Relaxed structures from a DFT study of SiH3Cl adsorbed on hydroxylated monoclinic HfO2(-111), with 2.3 terminal OH and 2.3 bridging OH per nm²

They can include metastable forms and reference structures, such as a clean host or a free molecule. Learned potentials proposed many of the starting structures, and made any amorphous part.

A slab (ClH15Hf36O78Si), relaxed in r2SCAN+rVV10 with the first 45 atoms held:
131
Lattice="11.8704 0 0 -4.9449 11.0328 0 0 0 28" pbc="T T F"
H 5.751 0.775 5.004
H 0.148 4.439 5
H 6.411 8.122 5.001
O 6.536 0.742 5.556
O 0.933 4.409 5.553
O 7.196 8.091 5.554
H 7.313 2.317 5.789
H 1.708 5.995 5.787
H -3.897 9.674 5.787
O 7.827 3.063 6.194
O 2.221 6.74 6.193
O -3.384 10.418 6.194
O 10.59 0.437 6.717
O 4.985 4.115 6.717
O -0.62 7.793 6.717
O 4.18 0.523 6.891
O -1.425 4.201 6.891
O 4.84 7.878 6.891
O 1.743 1.992 7.309
Hf 9.5 2.307 7.263
O 8.008 5.67 7.308
Hf 3.895 5.984 7.263
O 2.403 9.348 7.307
Hf -1.71 9.662 7.263
Hf 6.26 0.164 7.485
O 8.253 0.694 7.528
Hf 3.756 2.563 7.468
Hf 0.655 3.841 7.484
O 2.648 4.372 7.528
Hf -1.849 6.241 7.467
Hf 6.92 7.519 7.484
O -2.957 8.05 7.527
Hf 4.416 9.918 7.467
Hf 0.508 0.409 7.787
Hf 6.774 4.087 7.787
Hf 1.168 7.764 7.787
O 5.817 2.115 8.188
O 0.213 5.793 8.187
O 6.478 9.47 8.187
O -0.555 2.245 8.378
O 5.71 5.923 8.378
O 0.104 9.6 8.378
O 8.502 3.201 8.729
O 2.897 6.879 8.728
O -2.708 10.556 8.728
O 3.691 2.767 9.435
O -1.91 6.436 9.431
O 4.352 10.098 9.431
O 6.616 0.129 9.787
O 1.015 3.825 9.798
O 7.26 7.497 9.789
O 0.215 0.309 9.937
O 6.47 3.986 9.941
O 0.871 7.65 9.937
Hf 5.489 1.975 10.292
Hf -0.111 5.654 10.297
Hf 6.152 9.327 10.291
Hf -0.267 2.282 10.542
Hf 0.393 9.62 10.541
O 4.228 0.404 10.61
O -1.379 4.094 10.619
Hf 5.99 5.955 10.601
O 9.624 1.689 10.656
Hf 8.504 3.503 10.744
O 4.021 5.348 10.671
O 4.888 7.765 10.666
O -1.587 9.038 10.657
Hf -2.696 10.851 10.748
Hf 2.917 7.15 10.758
Hf 8.366 0.129 10.965
Hf 2.77 3.789 11.008
Hf -2.854 7.481 10.968
O 1.784 1.802 11.379
O 8.021 5.484 11.361
O 2.45 9.108 11.383
O 7.237 1.961 11.48
O 1.639 5.632 11.512
O -3.979 9.305 11.489
O 4.551 2.975 11.837
O -1.063 6.7 11.825
O 5.232 10.394 11.819
O -0.281 2.517 12.574
O 0.381 9.869 12.565
O 5.92 6.155 12.656
O 8.811 3.517 12.902
O -2.409 10.839 12.9
O 8.029 0.016 13.033
O 2.497 3.697 13.144
O 3.234 7.105 13.05
O -3.179 7.347 13.067
Hf 1.466 1.665 13.507
Hf 7.708 5.355 13.494
Hf 2.131 9.029 13.505
O -0.022 5.064 13.631
O 5.61 1.336 13.721
O 6.259 8.781 13.746
Hf 7.606 1.919 13.794
Hf 4.525 3.077 13.836
Hf 1.908 5.61 13.842
Hf -1.139 6.889 13.786
Hf -3.611 9.28 13.805
Hf 5.162 10.631 13.77
O 0.26 0.105 14.004
Hf -1.271 3.477 14.017
O 6.522 3.735 13.988
O 0.872 7.453 13.964
Hf -0.605 10.769 14.035
Hf 5.028 7.277 14.191
O 9.667 1.591 14.404
O -1.544 8.905 14.409
O 3.251 1.565 14.544
O 3.93 9.143 14.467
O -2.326 5.332 14.552
O 4.172 5.098 14.735
O 6.802 6.423 15.05
O 0.419 2.726 15.083
O 1.09 10.045 15.085
H 0.904 3.452 15.54
H 7.288 7.128 15.545
H 1.605 10.8 15.485
O 7.313 1.291 15.706
O 1.52 5.137 15.747
O -3.882 8.743 15.741
H 4.71 3.155 15.982
H 8.079 1.253 16.283
Si 4.579 4.662 16.317
H -3.11 8.739 16.312
H 2.029 5.378 16.526
Cl 4.26 7.221 16.621
H 5.914 4.907 16.866
H 3.509 4.559 17.327

A slab (ClH15Hf36O78Si), relaxed in r2SCAN+rVV10 with the first 45 atoms held:
131
Lattice="11.8704 0 0 -4.9449 11.0328 0 0 0 28" pbc="T T F"
H 5.751 0.775 5.004
H 0.148 4.439 5
H 6.411 8.122 5.001
O 6.536 0.742 5.556
O 0.933 4.409 5.553
O 7.196 8.091 5.554
H 7.313 2.317 5.789
H 1.708 5.995 5.787
H -3.897 9.674 5.787
O 7.827 3.063 6.194
O 2.221 6.74 6.193
O -3.384 10.418 6.194
O 10.59 0.437 6.717
O 4.985 4.115 6.717
O -0.62 7.793 6.717
O 4.18 0.523 6.891
O -1.425 4.201 6.891
O 4.84 7.878 6.891
O 1.743 1.992 7.309
Hf 9.5 2.307 7.263
O 8.008 5.67 7.308
Hf 3.895 5.984 7.263
O 2.403 9.348 7.307
Hf -1.71 9.662 7.263
Hf 6.26 0.164 7.485
O 8.253 0.694 7.528
Hf 3.756 2.563 7.468
Hf 0.655 3.841 7.484
O 2.648 4.372 7.528
Hf -1.849 6.241 7.467
Hf 6.92 7.519 7.484
O -2.957 8.05 7.527
Hf 4.416 9.918 7.467
Hf 0.508 0.409 7.787
Hf 6.774 4.087 7.787
Hf 1.168 7.764 7.787
O 5.817 2.115 8.188
O 0.213 5.793 8.187
O 6.478 9.47 8.187
O -0.555 2.245 8.378
O 5.71 5.923 8.378
O 0.104 9.6 8.378
O 8.502 3.201 8.729
O 2.897 6.879 8.728
O -2.708 10.556 8.728
O 3.706 2.797 9.428
O -1.894 6.473 9.435
O 4.372 10.149 9.432
O 6.618 0.153 9.79
O 1.015 3.824 9.785
O 7.294 7.527 9.798
O 6.466 3.983 9.943
O 0.861 7.665 9.948
O 0.208 0.297 9.951
Hf 5.494 1.98 10.284
Hf -0.112 5.657 10.299
Hf 6.151 9.335 10.288
O 4.214 0.411 10.541
Hf 6.003 5.976 10.542
O 4.872 7.769 10.534
Hf -0.269 2.287 10.553
O -1.386 4.083 10.553
Hf 0.389 9.651 10.582
O 9.636 1.672 10.707
Hf 8.514 3.493 10.739
O 4.045 5.355 10.738
Hf 2.902 7.175 10.745
O -1.576 9.037 10.736
Hf -2.686 10.863 10.754
Hf 8.356 0.124 10.993
Hf 2.748 3.802 10.986
Hf -2.825 7.464 11.008
O 1.766 1.806 11.348
O 8.049 5.479 11.325
O 2.429 9.162 11.338
O 7.232 1.955 11.503
O 1.633 5.633 11.49
O -3.977 9.317 11.557
O 4.487 2.89 11.846
O -1.075 6.587 11.879
O 5.175 10.28 11.859
O 6.082 6.429 12.549
O -0.246 2.638 12.587
O 0.412 10.041 12.614
O 8.881 3.529 12.868
O 3.257 7.217 12.898
O -2.336 10.919 12.911
O 8.037 0.028 13.102
O 2.423 3.699 13.1
O -3.138 7.365 13.113
Hf 7.789 5.374 13.435
Hf 1.503 1.704 13.482
Hf 2.15 9.06 13.462
O 6.476 3.85 13.595
Hf -3.643 9.361 13.736
O 0.212 0.136 13.824
Hf 7.646 2.033 13.795
Hf 4.508 3.258 13.78
Hf 2.037 5.658 13.827
O 0.904 7.476 13.795
Hf 5.132 10.574 13.811
O 0.052 5.059 13.943
Hf -1.073 6.829 13.881
O 6.306 8.778 13.949
O 5.684 1.472 14.041
Hf 5.013 7.161 14.039
Hf -1.263 3.458 14.087
Hf -0.57 10.949 14.17
O 4.144 5.24 14.328
O 9.694 1.522 14.388
O -1.531 8.924 14.426
O -2.341 5.292 14.531
O 3.269 1.736 14.553
O 3.927 9.006 14.552
O 0.422 2.619 15.141
O 6.683 6.25 15.129
O 1.2 10.018 15.071
H -2.883 10.511 15.437
O 7.757 2.867 15.634
H 0.953 3.219 15.681
H 6.485 5.524 15.733
O -3.572 8.446 15.74
O 2.033 5.718 15.807
H 8.049 7.516 15.849
H 1.104 9.544 15.902
Si -2.074 9.294 16.083
H -0.873 10.384 16.106
H 8.316 2.454 16.297
H 1.268 6.057 16.283
Cl -0.828 7.337 16.599
H -2.301 9.541 17.524

A slab (ClH15Hf36O78Si), relaxed in r2SCAN+rVV10 with the first 45 atoms held:
131
Lattice="11.8704 0 0 -4.9449 11.0328 0 0 0 28" pbc="T T F"
H 5.751 0.775 5.004
H 0.148 4.439 5
H 6.411 8.122 5.001
O 6.536 0.742 5.556
O 0.933 4.409 5.553
O 7.196 8.091 5.554
H 7.313 2.317 5.789
H 1.708 5.995 5.787
H -3.897 9.674 5.787
O 7.827 3.063 6.194
O 2.221 6.74 6.193
O -3.384 10.418 6.194
O 10.59 0.437 6.717
O 4.985 4.115 6.717
O -0.62 7.793 6.717
O 4.18 0.523 6.891
O -1.425 4.201 6.891
O 4.84 7.878 6.891
O 1.743 1.992 7.309
Hf 9.5 2.307 7.263
O 8.008 5.67 7.308
Hf 3.895 5.984 7.263
O 2.403 9.348 7.307
Hf -1.71 9.662 7.263
Hf 6.26 0.164 7.485
O 8.253 0.694 7.528
Hf 3.756 2.563 7.468
Hf 0.655 3.841 7.484
O 2.648 4.372 7.528
Hf -1.849 6.241 7.467
Hf 6.92 7.519 7.484
O -2.957 8.05 7.527
Hf 4.416 9.918 7.467
Hf 0.508 0.409 7.787
Hf 6.774 4.087 7.787
Hf 1.168 7.764 7.787
O 5.817 2.115 8.188
O 0.213 5.793 8.187
O 6.478 9.47 8.187
O -0.555 2.245 8.378
O 5.71 5.923 8.378
O 0.104 9.6 8.378
O 8.502 3.201 8.729
O 2.897 6.879 8.728
O -2.708 10.556 8.728
O 3.696 2.77 9.431
O -1.906 6.435 9.433
O 4.359 10.11 9.436
O 6.612 0.142 9.788
O 1.009 3.826 9.786
O 7.272 7.516 9.802
O 0.205 0.289 9.939
O 6.468 3.986 9.945
O 0.863 7.654 9.936
Hf 5.493 1.983 10.292
Hf -0.104 5.649 10.293
Hf 6.144 9.332 10.293
Hf -0.268 2.273 10.547
Hf 0.388 9.628 10.545
O 4.223 0.411 10.601
O -1.373 4.087 10.624
Hf 5.991 5.966 10.607
O 4.883 7.769 10.624
O 9.627 1.675 10.666
Hf 8.511 3.491 10.744
O 4.027 5.362 10.703
O -1.6 9.035 10.67
Hf -2.692 10.861 10.74
Hf 2.911 7.174 10.761
Hf 8.358 0.122 10.98
Hf 2.755 3.796 10.986
Hf -2.845 7.46 10.973
O 1.764 1.791 11.341
O 8.047 5.469 11.341
O 2.42 9.146 11.357
O 7.237 1.961 11.483
O 1.641 5.635 11.499
O -3.983 9.306 11.55
O 4.535 2.989 11.834
O -1.051 6.686 11.832
O 5.227 10.349 11.857
O -0.296 2.493 12.581
O 6.03 6.264 12.641
O 0.345 9.866 12.577
O 8.809 3.523 12.914
O -2.402 10.883 12.894
O 8.016 0.013 13.045
O 3.207 7.22 12.97
O 2.386 3.625 13.069
O -3.171 7.329 13.08
Hf 1.472 1.683 13.508
Hf 7.742 5.343 13.473
Hf 2.117 9.044 13.505
O 5.596 1.366 13.718
O -0.005 5.054 13.696
Hf -3.617 9.29 13.701
Hf 7.586 1.919 13.804
Hf 4.482 3.195 13.796
Hf 2.003 5.592 13.809
Hf -1.091 6.873 13.791
Hf 5.16 10.597 13.813
O 6.288 8.729 13.921
O 0.275 0.071 14.037
Hf -1.254 3.469 14.035
O 6.508 3.75 13.963
O 0.892 7.444 14
Hf -0.603 10.829 14.044
O 4.07 5.17 14.243
Hf 4.935 7.176 14.206
O 9.66 1.568 14.413
O -1.623 8.935 14.444
O 3.908 9.128 14.479
O 3.257 1.641 14.574
O -2.318 5.348 14.555
O 0.421 2.711 15.094
O 1.057 10.063 15.098
O 6.75 6.212 15.196
H 0.947 3.444 15.512
H 1.577 10.804 15.511
O 7.28 1.323 15.722
O 1.711 4.999 15.711
H 7.492 7.763 15.818
O -3.84 8.588 15.841
H -2.98 8.377 16.224
H 8.045 1.305 16.302
H 2.432 5.16 16.331
H 7.843 4.306 16.456
Si 6.667 5.217 16.538
H 5.455 4.372 16.595
Cl 4.21 7.123 16.582
H 6.828 6.039 17.759

A slab (ClH15Hf36O78Si), relaxed in r2SCAN+rVV10 with the first 45 atoms held:
131
Lattice="11.8704 0 0 -4.9449 11.0328 0 0 0 28" pbc="T T F"
H 5.751 0.775 5.004
H 0.148 4.439 5
H 6.411 8.122 5.001
O 6.536 0.742 5.556
O 0.933 4.409 5.553
O 7.196 8.091 5.554
H 7.313 2.317 5.789
H 1.708 5.995 5.787
H -3.897 9.674 5.787
O 7.827 3.063 6.194
O 2.221 6.74 6.193
O -3.384 10.418 6.194
O 10.59 0.437 6.717
O 4.985 4.115 6.717
O -0.62 7.793 6.717
O 4.18 0.523 6.891
O -1.425 4.201 6.891
O 4.84 7.878 6.891
O 1.743 1.992 7.309
Hf 9.5 2.307 7.263
O 8.008 5.67 7.308
Hf 3.895 5.984 7.263
O 2.403 9.348 7.307
Hf -1.71 9.662 7.263
Hf 6.26 0.164 7.485
O 8.253 0.694 7.528
Hf 3.756 2.563 7.468
Hf 0.655 3.841 7.484
O 2.648 4.372 7.528
Hf -1.849 6.241 7.467
Hf 6.92 7.519 7.484
O -2.957 8.05 7.527
Hf 4.416 9.918 7.467
Hf 0.508 0.409 7.787
Hf 6.774 4.087 7.787
Hf 1.168 7.764 7.787
O 5.817 2.115 8.188
O 0.213 5.793 8.187
O 6.478 9.47 8.187
O -0.555 2.245 8.378
O 5.71 5.923 8.378
O 0.104 9.6 8.378
O 8.502 3.201 8.729
O 2.897 6.879 8.728
O -2.708 10.556 8.728
O 3.699 2.768 9.431
O -1.909 6.455 9.443
O 4.365 10.114 9.432
O 6.616 0.143 9.773
O 1.004 3.838 9.8
O 7.282 7.5 9.811
O 0.207 0.297 9.941
O 6.466 3.981 9.94
O 0.869 7.655 9.943
Hf 5.497 1.968 10.286
Hf -0.151 5.675 10.324
Hf 6.169 9.33 10.296
Hf -0.27 2.284 10.542
Hf 0.393 9.631 10.543
O 4.221 0.412 10.587
O -1.392 4.085 10.605
Hf 5.998 5.96 10.574
O 4.891 7.771 10.617
O 9.627 1.682 10.671
O 4.01 5.357 10.675
Hf 2.924 7.187 10.739
O -1.575 9.031 10.699
Hf -2.695 10.844 10.749
Hf 8.501 3.494 10.752
Hf 8.366 0.124 10.969
Hf 2.761 3.783 10.966
Hf -2.82 7.456 11.041
O 1.769 1.798 11.343
O 2.442 9.153 11.347
O 8.017 5.472 11.371
O 7.226 1.946 11.486
O 1.633 5.64 11.513
O -3.963 9.302 11.522
O 4.545 2.983 11.844
O 5.218 10.365 11.839
O -1.076 6.622 11.909
O -0.264 2.569 12.578
O 5.918 6.17 12.618
O 0.407 9.956 12.556
O 8.788 3.481 12.897
O 3.251 7.203 12.927
O -2.404 10.911 12.905
O 8.042 0.012 13.06
O 2.441 3.675 13.081
O -3.189 7.33 13.137
Hf 1.477 1.679 13.486
Hf 7.709 5.347 13.505
Hf 2.134 9.064 13.487
Hf 1.934 5.654 13.639
O 5.598 1.393 13.74
Hf 7.593 1.925 13.81
Hf 4.51 3.156 13.805
O 0.9 7.475 13.829
O 6.259 8.775 13.758
Hf -3.602 9.295 13.809
Hf 5.157 10.607 13.797
O 0.028 5.064 13.86
O 0.25 0.108 13.982
Hf -1.284 3.471 14.041
O 6.489 3.76 14.023
Hf -1.14 6.899 14.009
Hf -0.6 10.818 14.034
Hf 5.03 7.244 14.108
O -1.545 8.975 14.342
O 9.671 1.583 14.417
O 3.964 5.207 14.526
O 9.488 5.244 14.519
O 3.923 9.085 14.543
O 3.257 1.661 14.573
O 0.402 2.653 15.112
O 6.725 6.396 15.079
O 1.086 10.06 15.075
H 7.243 7.12 15.519
H 1.6 10.795 15.505
O 7.308 1.315 15.723
H 0.905 3.241 15.686
O -3.853 8.685 15.724
O 2.003 5.485 15.811
H 4.368 6.891 16.066
H 8.065 1.297 16.314
Si 3.664 5.508 16.305
H 1.271 5.891 16.337
H -3.071 8.586 16.278
Cl -0.644 6.82 16.502
H 4.377 4.223 16.624
H 3.354 5.939 17.711

A slab (ClH15Hf36O78Si), relaxed in r2SCAN+rVV10 with the first 45 atoms held:
131
Lattice="11.8704 0 0 -4.9449 11.0328 0 0 0 28" pbc="T T F"
H 5.751 0.775 5.004
H 0.148 4.439 5
H 6.411 8.122 5.001
O 6.536 0.742 5.556
O 0.933 4.409 5.553
O 7.196 8.091 5.554
H 7.313 2.317 5.789
H 1.708 5.995 5.787
H -3.897 9.674 5.787
O 7.827 3.063 6.194
O 2.221 6.74 6.193
O -3.384 10.418 6.194
O 10.59 0.437 6.717
O 4.985 4.115 6.717
O -0.62 7.793 6.717
O 4.18 0.523 6.891
O -1.425 4.201 6.891
O 4.84 7.878 6.891
O 1.743 1.992 7.309
Hf 9.5 2.307 7.263
O 8.008 5.67 7.308
Hf 3.895 5.984 7.263
O 2.403 9.348 7.307
Hf -1.71 9.662 7.263
Hf 6.26 0.164 7.485
O 8.253 0.694 7.528
Hf 3.756 2.563 7.468
Hf 0.655 3.841 7.484
O 2.648 4.372 7.528
Hf -1.849 6.241 7.467
Hf 6.92 7.519 7.484
O -2.957 8.05 7.527
Hf 4.416 9.918 7.467
Hf 0.508 0.409 7.787
Hf 6.774 4.087 7.787
Hf 1.168 7.764 7.787
O 5.817 2.115 8.188
O 0.213 5.793 8.187
O 6.478 9.47 8.187
O -0.555 2.245 8.378
O 5.71 5.923 8.378
O 0.104 9.6 8.378
O 8.502 3.201 8.729
O 2.897 6.879 8.728
O -2.708 10.556 8.728
O 3.699 2.758 9.434
O -1.906 6.433 9.436
O 4.356 10.125 9.43
O 6.614 0.148 9.786
O 1.007 3.839 9.802
O 7.272 7.498 9.788
O 0.203 0.308 9.945
O 6.468 3.976 9.937
O 0.865 7.644 9.939
Hf 5.501 1.972 10.293
Hf -0.122 5.654 10.293
Hf 6.154 9.338 10.291
Hf 5.993 5.95 10.546
Hf 0.392 9.629 10.547
O 4.232 0.409 10.624
Hf -0.274 2.288 10.607
O -1.383 4.092 10.623
O 4.883 7.766 10.601
O 9.632 1.685 10.704
O 4.004 5.357 10.669
Hf 2.913 7.184 10.74
O -1.583 9.03 10.666
Hf -2.699 10.846 10.743
Hf 8.517 3.496 10.761
Hf 8.36 0.117 10.986
Hf 2.76 3.782 10.974
Hf -2.852 7.477 10.981
O 1.781 1.792 11.341
O 2.423 9.146 11.341
O 8.025 5.469 11.358
O 7.247 1.958 11.499
O -3.973 9.316 11.484
O 1.622 5.629 11.551
O 4.554 3.009 11.833
O 5.195 10.343 11.833
O -1.039 6.671 11.857
O -0.235 2.588 12.641
O 5.949 6.188 12.578
O 0.364 9.848 12.581
O 3.203 7.205 12.895
O -2.401 10.879 12.915
O 8.812 3.543 12.97
O -3.195 7.368 13.045
O 2.434 3.652 13.081
O 3.045 10.98 13.068
Hf 1.477 1.666 13.474
Hf 7.722 5.367 13.506
Hf 2.132 9.039 13.508
O 5.6 1.377 13.694
Hf 1.988 5.612 13.702
O 6.256 8.721 13.718
Hf 7.608 1.914 13.807
Hf 4.513 3.195 13.792
Hf -1.106 6.919 13.814
Hf -3.624 9.274 13.804
Hf 5.142 10.55 13.795
O 0.022 5.051 13.923
O 0.242 0.072 13.962
O 6.497 3.767 14
Hf 5.002 7.152 14.045
O 0.935 7.427 14.037
Hf -0.593 10.825 14.036
O 9.675 1.492 14.24
Hf -1.33 3.498 14.206
O 3.982 5.257 14.444
O -1.551 8.923 14.413
O -2.358 5.45 14.48
O 3.287 1.671 14.556
O 3.917 8.996 14.574
O 6.662 6.386 15.098
O 1.082 10.069 15.094
O 0.483 2.532 15.195
H 7.182 7.127 15.511
H 1.608 10.803 15.511
O 7.316 1.32 15.709
O 7.94 8.68 15.722
H 1.225 4.093 15.827
O 1.769 4.914 15.842
H 2.631 4.698 16.217
H 8.038 1.482 16.328
H -3.167 8.661 16.305
H 1.577 0.627 16.455
Si 0.402 1.538 16.538
H 11.061 0.69 16.6
Cl 9.811 3.438 16.581
H 0.561 2.361 17.757
